Relaxed structures: Fd-3m SrPd2(111) on P63/mmc WSe2(0001)

1 cell of SrPd2(111) on 3 of WSe2(0001), with [1-10] along [1-100]; the film is strained by +3.2% and +3.2% in the plane and −2.6% along its normal. The learned potential PET-MAD placed the film on the substrate, for up to three pairs of terminations. DFT then relaxed up to 6 Å on each side of the interface, with the rest of the substrate held and the rest of the film rigid, and the same atoms of each slab alone.

The interface (12 Pd, 24 Se, 6 Sr and 12 W atoms), relaxed in r2SCAN+rVV10:
54
Lattice="0 5.7146 0 -4.949 -2.8573 0 0 0 51.2" pbc="T T F"
Se -4.942 0.946 6.774
Se -1.643 0.946 6.774
Se -3.293 3.803 6.774
W -4.945 -0.959 8.438
W -3.296 1.898 8.438
W -1.646 4.755 8.438
Se -4.945 0.945 10.098
Se -1.646 0.945 10.098
Se -3.295 3.802 10.098
Se -1.65 -0.952 13.414
Se -3.299 1.905 13.414
Se 0 1.905 13.414
W -3.299 -1.905 15.08
W -1.65 0.952 15.08
W 0 3.81 15.08
Se -1.65 -0.952 16.746
Se -3.299 1.905 16.746
Se 0 1.905 16.746
Se -3.299 -1.905 19.956
Se -1.65 0.952 19.956
Se 0 3.81 19.956
W -1.65 -0.952 21.622
W -3.299 1.905 21.622
W 0 1.905 21.622
Se -3.299 -1.905 23.288
Se -1.65 0.952 23.288
Se 0 3.81 23.288
Se -1.691 -0.971 26.564
Se -3.334 1.884 26.557
Se -0.047 1.879 26.555
W -3.349 -1.925 28.221
W -1.69 0.935 28.235
W -0.034 3.781 28.222
Se -3.364 1.899 29.904
Se -0.028 1.894 29.93
Se -1.693 4.706 29.909
Pd -0.201 3.659 31.966
Sr -1.817 0.853 32.419
Pd -4.296 -0.618 34.115
Pd -4.319 2.265 34.112
Pd -1.865 3.68 34.123
Sr -1.851 0.82 35.779
Pd -3.504 3.675 36.316
Sr -0.202 3.675 36.771
Pd -2.682 -0.613 38.501
Pd -0.209 0.82 38.501
Pd -2.68 2.246 38.502
Sr -0.21 3.676 40.182
Pd -1.855 0.819 40.703
Sr -3.508 3.677 41.142
Pd -3.523 0.824 42.886
Pd -1.017 2.267 42.886
Pd -1.019 5.094 42.885
Sr -3.496 3.684 44.442

The strained slab of Fd-3m SrPd2(111) alone (12 Pd and 6 Sr atoms), relaxed in r2SCAN+rVV10:
18
Lattice="0 5.7146 0 -4.949 -2.8573 0 0 0 25.6" pbc="T T F"
Pd -0.223 3.664 6.582
Sr -1.865 0.815 6.834
Pd -4.33 -0.641 8.667
Pd -4.332 2.254 8.669
Pd -1.893 3.665 8.669
Sr -1.871 0.808 10.293
Pd -3.518 3.667 10.861
Sr -0.221 3.664 11.332
Pd -2.695 -0.622 13.041
Pd -0.222 0.811 13.041
Pd -2.693 2.237 13.043
Sr -0.223 3.667 14.722
Pd -1.868 0.81 15.243
Sr -3.521 3.668 15.682
Pd -3.535 0.815 17.427
Pd -1.03 2.258 17.426
Pd -1.032 5.085 17.425
Sr -3.509 3.675 18.982

The interface (12 Pd, 24 Se, 6 Sr and 12 W atoms), relaxed in r2SCAN+rVV10:
54
Lattice="0 5.7146 0 -4.949 -2.8573 0 0 0 51.2" pbc="T T F"
Se -4.942 0.946 6.563
Se -1.643 0.946 6.563
Se -3.293 3.803 6.563
W -4.945 -0.959 8.227
W -3.296 1.898 8.227
W -1.646 4.755 8.227
Se -4.945 0.945 9.887
Se -1.646 0.945 9.887
Se -3.295 3.802 9.887
Se -1.65 -0.952 13.203
Se -3.299 1.905 13.203
Se 0 1.905 13.203
W -3.299 -1.905 14.869
W -1.65 0.952 14.869
W 0 3.81 14.869
Se -1.65 -0.952 16.535
Se -3.299 1.905 16.535
Se 0 1.905 16.535
Se -3.299 -1.905 19.745
Se -1.65 0.952 19.745
Se 0 3.81 19.745
W -1.65 -0.952 21.411
W -3.299 1.905 21.411
W 0 1.905 21.411
Se -3.299 -1.905 23.077
Se -1.65 0.952 23.077
Se 0 3.81 23.077
Se -4.928 -0.96 26.316
Se -3.275 1.898 26.314
Se -1.626 4.758 26.316
W -4.922 0.947 27.989
W -1.628 0.947 27.993
W -3.275 3.801 27.986
Se -4.908 -0.951 29.663
Se -3.292 1.909 29.666
Se -1.626 4.736 29.663
Sr -1.611 0.94 32.227
Pd -4.064 -0.49 33.898
Pd -4.071 2.351 33.891
Pd -1.576 3.787 33.895
Sr -1.579 0.928 35.579
Pd -3.23 3.784 36.069
Sr -4.878 0.929 36.573
Pd -4.88 -1.927 38.262
Pd -2.403 -0.503 38.261
Pd -2.402 2.356 38.263
Sr -4.877 0.926 39.943
Pd -1.578 0.927 40.43
Sr -3.229 3.783 40.978
Pd -3.21 0.925 42.594
Pd -0.761 2.345 42.594
Pd -0.759 5.23 42.593
Sr -3.229 3.783 44.414
Pd -4.877 0.932 44.676

The strained slab of Fd-3m SrPd2(111) alone (12 Pd and 6 Sr atoms), relaxed in r2SCAN+rVV10:
18
Lattice="0 5.7146 0 -4.949 -2.8573 0 0 0 25.6" pbc="T T F"
Sr -1.58 0.936 6.603
Pd -4.045 -0.498 8.171
Pd -4.05 2.343 8.166
Pd -1.558 3.782 8.168
Sr -1.565 0.92 9.916
Pd -3.213 3.777 10.352
Sr -4.865 0.92 10.876
Pd -4.864 -1.937 12.564
Pd -2.388 -0.513 12.563
Pd -2.386 2.346 12.565
Sr -4.861 0.916 14.245
Pd -1.562 0.917 14.732
Sr -3.214 3.773 15.28
Pd -3.194 0.915 16.896
Pd -0.745 2.335 16.895
Pd -0.743 5.22 16.895
Sr -3.214 3.773 18.716
Pd -4.861 0.922 18.978
